Relaxed structures from a DFT study of these cases:
- bulk polar (Pca21) Hf0.5Zr0.5O2; ordered alloy, stress-free
- bulk fluorite-type CoSi2; stress-free
- a shorted capacitor of polar (Pca21) Hf0.5Zr0.5O2 (001) between Si-ended CoSi2(001) electrodes; 4 cation planes thick, ordered alloy, fluorite-type CoSi2 strained to fit the film, abrupt single-domain model

They can include metastable forms, forms that only their symmetry keeps from distorting, and reference structures, such as a clean host or a free molecule. Many lattices were held, and may come from another functional. Learned potentials proposed many of the starting structures, and made any amorphous part.

A periodic stack of film and electrode (6 Co, 4 Hf, 16 O, 16 Si and 4 Zr atoms), relaxed in r2SCAN+rVV10 with its third lattice vector free:
46
Lattice="0.0015 5.0351 0 -5.2453 0 0 -2.5153 -0.0565 20.9367" pbc="T T T"
Hf -0.161 4.94 0.005
O -1.897 0.921 0.649
O -4.53 1.624 0.662
O -1.221 3.588 1.253
O -3.867 3.999 1.252
Hf -5.059 2.63 2.503
Zr -2.438 4.974 2.511
O -0.653 0.908 3.177
O -3.287 1.673 3.156
O -1.357 3.587 3.78
O -4.004 4.006 3.782
Zr -2.786 2.594 5.025
Hf -5.413 4.979 5.02
O -1.937 0.874 5.641
O -4.563 1.653 5.682
O -1.231 3.576 6.35
O -3.879 4.011 6.348
Hf -5 2.736 7.569
Zr -2.383 4.85 7.6
O -0.994 1.227 8.202
O -3.629 1.353 8.205
Si -3.638 1.243 9.932
Si -6.29 1.254 9.929
Si -6.288 3.774 9.859
Si -3.696 3.783 9.862
Co -4.986 0.035 11.186
Co -2.362 2.511 11.177
Si -6.298 1.271 12.639
Si -3.674 1.273 12.636
Si -6.299 3.791 12.604
Si -3.675 3.786 12.605
Co -2.365 0.015 13.995
Co -4.987 2.527 13.995
Si -6.305 3.789 15.329
Si -3.678 3.785 15.339
Si -6.293 1.276 15.382
Si -3.673 1.261 15.376
Co -4.996 -0.027 16.789
Co -2.37 2.561 16.793
Si -3.786 3.68 18.035
Si -6.422 3.908 18.043
Si -3.5 1.129 18.127
Si -6.127 1.404 18.118
O -3.9 3.638 19.707
O -6.526 3.921 19.715
Zr -5.302 2.577 20.911
